Relaxed structures from a DFT study of Mo(CH2CHCHCH) adsorbed on Mo(110)

They can include metastable forms and reference structures, such as a clean host or a free molecule. Learned potentials proposed many of the starting structures, and made any amorphous part.

A slab (C4H5Mo65), relaxed in rev-vdW-DF2 with the first 32 atoms held:
74
Lattice="10.9074 0 0 -3.6358 10.2836 0 0 0 22.5" pbc="T T F"
Mo 0 0 6
Mo 2.727 0 6
Mo 5.454 0 6
Mo 8.181 0 6
Mo -0.909 2.571 6
Mo 1.818 2.571 6
Mo 4.545 2.571 6
Mo 7.272 2.571 6
Mo -1.818 5.142 6
Mo 0.909 5.142 6
Mo 3.636 5.142 6
Mo 6.363 5.142 6
Mo -2.727 7.713 6
Mo 0 7.713 6
Mo 2.727 7.713 6
Mo 5.454 7.713 6
Mo 0.909 1.285 8.226
Mo 3.636 1.285 8.226
Mo 6.363 1.285 8.226
Mo 9.089 1.285 8.226
Mo 0 3.856 8.226
Mo 2.727 3.856 8.226
Mo 5.454 3.856 8.226
Mo 8.181 3.856 8.226
Mo -0.909 6.427 8.226
Mo 1.818 6.427 8.226
Mo 4.545 6.427 8.226
Mo 7.272 6.427 8.226
Mo -1.818 8.998 8.226
Mo 0.909 8.998 8.226
Mo 3.636 8.998 8.226
Mo 6.363 8.998 8.226
Mo 5.471 0.017 10.442
Mo 4.558 2.588 10.443
Mo 6.345 5.114 10.436
Mo 8.172 7.713 10.433
Mo 0.005 0.019 10.459
Mo 2.762 0.017 10.453
Mo 8.186 -0.001 10.459
Mo -0.898 2.56 10.469
Mo 1.825 2.572 10.473
Mo 7.284 2.563 10.472
Mo 0.902 5.145 10.457
Mo 3.619 5.145 10.458
Mo 9.091 5.126 10.463
Mo -0.005 7.708 10.477
Mo 2.711 7.732 10.486
Mo 5.442 7.696 10.464
Mo 3.615 1.239 12.618
Mo 6.396 1.266 12.592
Mo 9.113 1.297 12.638
Mo 8.21 3.834 12.624
Mo 0.004 3.895 12.617
Mo 2.728 3.884 12.594
Mo 5.455 3.867 12.56
Mo 1.861 6.395 12.599
Mo 4.564 6.448 12.641
Mo 7.251 6.397 12.616
Mo -1.895 8.979 12.581
Mo 3.605 9.018 12.628
Mo 0.92 1.309 12.684
Mo -0.85 6.407 12.681
Mo 6.291 9.04 12.671
Mo 0.898 9.021 12.807
C -0.742 8.141 14.319
Mo 7.865 7.899 14.414
C 2.581 1.08 14.616
H -0.53 7.089 14.702
C 3.764 0.212 14.826
H 1.602 0.574 14.813
C 0.193 9.056 14.937
H 2.647 2.011 15.193
H 4.589 0.712 15.345
H 0.965 8.656 15.605

A slab (C4H5Mo65), relaxed in rev-vdW-DF2 with the first 32 atoms held:
74
Lattice="10.9074 0 0 -3.6358 10.2836 0 0 0 22.5" pbc="T T F"
Mo 0 0 6
Mo 2.727 0 6
Mo 5.454 0 6
Mo 8.181 0 6
Mo -0.909 2.571 6
Mo 1.818 2.571 6
Mo 4.545 2.571 6
Mo 7.272 2.571 6
Mo -1.818 5.142 6
Mo 0.909 5.142 6
Mo 3.636 5.142 6
Mo 6.363 5.142 6
Mo -2.727 7.713 6
Mo 0 7.713 6
Mo 2.727 7.713 6
Mo 5.454 7.713 6
Mo 0.909 1.285 8.226
Mo 3.636 1.285 8.226
Mo 6.363 1.285 8.226
Mo 9.089 1.285 8.226
Mo 0 3.856 8.226
Mo 2.727 3.856 8.226
Mo 5.454 3.856 8.226
Mo 8.181 3.856 8.226
Mo -0.909 6.427 8.226
Mo 1.818 6.427 8.226
Mo 4.545 6.427 8.226
Mo 7.272 6.427 8.226
Mo -1.818 8.998 8.226
Mo 0.909 8.998 8.226
Mo 3.636 8.998 8.226
Mo 6.363 8.998 8.226
Mo 4.529 2.57 10.439
Mo 3.657 5.156 10.439
Mo 6.386 5.162 10.435
Mo 7.25 10.26 10.446
Mo 5.447 0.011 10.471
Mo 8.174 0.001 10.456
Mo -0.904 2.558 10.464
Mo 1.824 2.561 10.461
Mo 7.264 2.579 10.482
Mo -1.814 5.134 10.469
Mo 0.914 5.147 10.458
Mo -2.726 7.71 10.483
Mo -0.001 7.713 10.46
Mo 2.721 7.722 10.455
Mo 5.447 7.718 10.468
Mo -0.933 10.269 10.463
Mo 6.423 1.255 12.637
Mo 9.075 1.299 12.628
Mo 5.44 3.909 12.642
Mo -0.897 6.396 12.608
Mo 7.232 6.421 12.603
Mo 1.784 6.453 12.625
Mo 4.485 6.455 12.583
Mo -1.799 8.976 12.62
Mo 0.9 9.018 12.605
Mo 3.638 8.992 12.612
Mo 6.356 9.009 12.597
Mo 0.929 1.262 12.66
Mo 3.661 1.288 12.705
Mo 8.219 3.798 12.654
Mo -0.009 3.872 12.654
Mo 2.675 3.894 12.668
C 5.179 2.339 14.518
C 6.801 4.319 14.489
Mo 1.935 2.539 14.551
H 6.045 1.63 14.744
H 7.683 3.638 14.728
C 3.845 1.796 14.827
C 5.49 3.745 14.811
H 6.956 5.305 14.965
H 3.812 0.91 15.492
H 4.803 4.297 15.456

A slab (C4H5Mo65), relaxed in rev-vdW-DF2 with the first 32 atoms held:
74
Lattice="10.9074 0 0 -3.6358 10.2836 0 0 0 22.5" pbc="T T F"
Mo 0 0 6
Mo 2.727 0 6
Mo 5.454 0 6
Mo 8.181 0 6
Mo -0.909 2.571 6
Mo 1.818 2.571 6
Mo 4.545 2.571 6
Mo 7.272 2.571 6
Mo -1.818 5.142 6
Mo 0.909 5.142 6
Mo 3.636 5.142 6
Mo 6.363 5.142 6
Mo -2.727 7.713 6
Mo 0 7.713 6
Mo 2.727 7.713 6
Mo 5.454 7.713 6
Mo 0.909 1.285 8.226
Mo 3.636 1.285 8.226
Mo 6.363 1.285 8.226
Mo 9.089 1.285 8.226
Mo 0 3.856 8.226
Mo 2.727 3.856 8.226
Mo 5.454 3.856 8.226
Mo 8.181 3.856 8.226
Mo -0.909 6.427 8.226
Mo 1.818 6.427 8.226
Mo 4.545 6.427 8.226
Mo 7.272 6.427 8.226
Mo -1.818 8.998 8.226
Mo 0.909 8.998 8.226
Mo 3.636 8.998 8.226
Mo 6.363 8.998 8.226
Mo 4.566 2.6 10.442
Mo 7.291 2.591 10.429
Mo 3.646 5.173 10.435
Mo 7.255 10.261 10.428
Mo 5.448 0.013 10.473
Mo 8.162 0.005 10.474
Mo 1.824 2.554 10.46
Mo 10.002 2.553 10.467
Mo -1.802 5.138 10.475
Mo 0.924 5.139 10.468
Mo 6.368 5.15 10.475
Mo 0.001 7.694 10.464
Mo 2.723 7.717 10.468
Mo 5.435 7.726 10.481
Mo 8.178 7.696 10.465
Mo -0.923 10.276 10.453
Mo 9.104 1.293 12.599
Mo 8.186 3.841 12.607
Mo 2.757 3.864 12.63
Mo 5.479 3.857 12.58
Mo -0.898 6.388 12.618
Mo 4.511 6.437 12.595
Mo 7.284 6.428 12.594
Mo 0.905 8.893 12.58
Mo -1.858 9.015 12.602
Mo 6.34 9.028 12.594
Mo 3.682 1.244 12.725
Mo 6.328 1.245 12.656
Mo 0.9 1.298 12.67
Mo -0.016 3.829 12.699
Mo 1.804 6.391 12.652
Mo 3.641 9.017 12.708
C 3.818 0.026 14.538
C 2.433 0.548 14.51
Mo 1.823 2.617 14.511
C 6.367 0.198 14.625
C 5.023 0.834 14.711
H 0.295 9.2 14.713
H -1.954 10.019 14.739
H 2.714 9.374 14.821
H 7.118 0.665 15.273
H 4.951 1.735 15.327

A slab (C4H5Mo65), relaxed in rev-vdW-DF2 with the first 32 atoms held:
74
Lattice="10.9074 0 0 -3.6358 10.2836 0 0 0 22.5" pbc="T T F"
Mo 0 0 6
Mo 2.727 0 6
Mo 5.454 0 6
Mo 8.181 0 6
Mo -0.909 2.571 6
Mo 1.818 2.571 6
Mo 4.545 2.571 6
Mo 7.272 2.571 6
Mo -1.818 5.142 6
Mo 0.909 5.142 6
Mo 3.636 5.142 6
Mo 6.363 5.142 6
Mo -2.727 7.713 6
Mo 0 7.713 6
Mo 2.727 7.713 6
Mo 5.454 7.713 6
Mo 0.909 1.285 8.226
Mo 3.636 1.285 8.226
Mo 6.363 1.285 8.226
Mo 9.089 1.285 8.226
Mo 0 3.856 8.226
Mo 2.727 3.856 8.226
Mo 5.454 3.856 8.226
Mo 8.181 3.856 8.226
Mo -0.909 6.427 8.226
Mo 1.818 6.427 8.226
Mo 4.545 6.427 8.226
Mo 7.272 6.427 8.226
Mo -1.818 8.998 8.226
Mo 0.909 8.998 8.226
Mo 3.636 8.998 8.226
Mo 6.363 8.998 8.226
Mo 8.198 0.024 10.448
Mo 0.88 5.135 10.441
Mo 9.073 5.115 10.447
Mo 2.734 7.708 10.449
Mo -3.621 10.281 10.441
Mo 2.735 -0.001 10.467
Mo 5.46 0.017 10.461
Mo 1.805 2.575 10.476
Mo 4.545 2.576 10.455
Mo 7.258 2.573 10.466
Mo 9.994 2.561 10.461
Mo 3.626 5.129 10.455
Mo 6.361 5.141 10.467
Mo -2.719 7.702 10.471
Mo 0.012 7.717 10.461
Mo 5.455 7.729 10.462
Mo 3.661 1.237 12.619
Mo 9.099 1.226 12.553
Mo 0.906 1.278 12.611
Mo 6.337 1.312 12.628
Mo 2.775 3.83 12.59
Mo 5.473 3.857 12.627
Mo 8.18 3.917 12.648
Mo 1.867 6.407 12.637
Mo 7.274 6.448 12.62
Mo 3.632 9.012 12.631
Mo 6.353 8.97 12.646
Mo -1.885 9.064 12.595
Mo -0.027 3.833 12.689
Mo 4.596 6.387 12.692
Mo -0.903 6.471 12.697
Mo 0.875 9.011 12.685
C 0.601 7.292 14.304
Mo 2.974 7.517 14.442
C -1.328 3.957 14.646
C -0.304 4.997 14.628
H 0.746 4.624 14.749
H 0.467 8.345 14.714
H 8.538 4.348 14.8
C -0.434 6.424 14.862
H 9.766 3.067 15.255
H -1.174 6.804 15.573

A slab (C4H5Mo65), relaxed in rev-vdW-DF2 with the first 32 atoms held:
74
Lattice="10.9074 0 0 -3.6358 10.2836 0 0 0 22.5" pbc="T T F"
Mo 0 0 6
Mo 2.727 0 6
Mo 5.454 0 6
Mo 8.181 0 6
Mo -0.909 2.571 6
Mo 1.818 2.571 6
Mo 4.545 2.571 6
Mo 7.272 2.571 6
Mo -1.818 5.142 6
Mo 0.909 5.142 6
Mo 3.636 5.142 6
Mo 6.363 5.142 6
Mo -2.727 7.713 6
Mo 0 7.713 6
Mo 2.727 7.713 6
Mo 5.454 7.713 6
Mo 0.909 1.285 8.226
Mo 3.636 1.285 8.226
Mo 6.363 1.285 8.226
Mo 9.089 1.285 8.226
Mo 0 3.856 8.226
Mo 2.727 3.856 8.226
Mo 5.454 3.856 8.226
Mo 8.181 3.856 8.226
Mo -0.909 6.427 8.226
Mo 1.818 6.427 8.226
Mo 4.545 6.427 8.226
Mo 7.272 6.427 8.226
Mo -1.818 8.998 8.226
Mo 0.909 8.998 8.226
Mo 3.636 8.998 8.226
Mo 6.363 8.998 8.226
Mo 3.629 5.138 10.441
Mo -2.72 7.719 10.444
Mo 5.475 7.746 10.431
Mo -3.634 10.276 10.45
Mo 8.176 0.009 10.472
Mo 1.789 2.55 10.454
Mo 4.543 2.565 10.465
Mo 7.268 2.58 10.46
Mo 9.994 2.553 10.46
Mo -1.814 5.145 10.467
Mo 0.933 5.124 10.501
Mo 6.367 5.16 10.45
Mo 0.021 7.694 10.48
Mo 2.744 7.718 10.457
Mo -0.908 10.268 10.466
Mo 1.823 10.277 10.454
Mo 3.74 1.208 12.603
Mo 0.967 1.308 12.646
Mo 6.366 1.289 12.628
Mo 9.076 1.278 12.579
Mo 8.13 3.864 12.601
Mo 7.279 6.422 12.629
Mo -0.966 6.498 12.6
Mo 4.584 6.49 12.576
Mo -1.806 9.03 12.61
Mo 0.924 8.953 12.615
Mo 3.611 8.997 12.62
Mo 6.378 9.006 12.572
Mo 2.81 3.742 12.718
Mo 5.452 3.836 12.679
Mo -0.07 3.868 12.707
Mo 1.806 6.343 12.802
C 1.27 2.96 14.138
Mo 3.778 5.235 14.45
C 0.22 5.524 14.352
H -0.431 4.572 14.538
H 1.221 1.929 14.628
H -0.403 6.337 14.806
C 1.973 3.902 15.019
C 1.519 5.309 15.05
H 2.454 3.486 15.919
H 1.682 5.879 15.981

A slab (C4H5Mo65), relaxed in rev-vdW-DF2 with the first 32 atoms held:
74
Lattice="10.9074 0 0 -3.6358 10.2836 0 0 0 22.5" pbc="T T F"
Mo 0 0 6
Mo 2.727 0 6
Mo 5.454 0 6
Mo 8.181 0 6
Mo -0.909 2.571 6
Mo 1.818 2.571 6
Mo 4.545 2.571 6
Mo 7.272 2.571 6
Mo -1.818 5.142 6
Mo 0.909 5.142 6
Mo 3.636 5.142 6
Mo 6.363 5.142 6
Mo -2.727 7.713 6
Mo 0 7.713 6
Mo 2.727 7.713 6
Mo 5.454 7.713 6
Mo 0.909 1.285 8.226
Mo 3.636 1.285 8.226
Mo 6.363 1.285 8.226
Mo 9.089 1.285 8.226
Mo 0 3.856 8.226
Mo 2.727 3.856 8.226
Mo 5.454 3.856 8.226
Mo 8.181 3.856 8.226
Mo -0.909 6.427 8.226
Mo 1.818 6.427 8.226
Mo 4.545 6.427 8.226
Mo 7.272 6.427 8.226
Mo -1.818 8.998 8.226
Mo 0.909 8.998 8.226
Mo 3.636 8.998 8.226
Mo 6.363 8.998 8.226
Mo 2.718 0.009 10.444
Mo 1.835 2.594 10.443
Mo 4.569 2.59 10.431
Mo 0.928 5.163 10.434
Mo 8.155 7.687 10.435
Mo 5.455 0.003 10.456
Mo -0.893 2.571 10.495
Mo 7.29 2.563 10.48
Mo -1.807 5.127 10.471
Mo 3.641 5.148 10.47
Mo 6.363 5.138 10.462
Mo -0.008 7.703 10.463
Mo 2.719 7.712 10.465
Mo 5.447 7.7 10.459
Mo 4.543 10.261 10.45
Mo 7.255 10.279 10.508
Mo 6.366 1.248 12.622
Mo 3.643 1.272 12.643
Mo 5.453 3.828 12.586
Mo 2.744 3.875 12.58
Mo -0.897 6.413 12.611
Mo 1.789 6.411 12.601
Mo 4.557 6.435 12.591
Mo 7.289 6.445 12.584
Mo -1.8 8.963 12.627
Mo 3.593 8.98 12.591
Mo 8.981 1.209 12.723
Mo -0.029 3.834 12.651
Mo 8.155 3.862 12.655
Mo 0.918 8.978 12.672
Mo 6.378 9.012 12.672
Mo 0.955 1.339 12.799
C 9.482 2.922 14.125
Mo 2.555 0.089 14.438
C 9.89 0.174 14.586
C -0.094 2.503 14.631
C 0.163 1.064 14.838
H 6.506 9.386 14.829
H 8.84 3.46 14.87
H 9.003 0.41 15.209
H 0.449 3.171 15.319
H 0.798 0.842 15.74
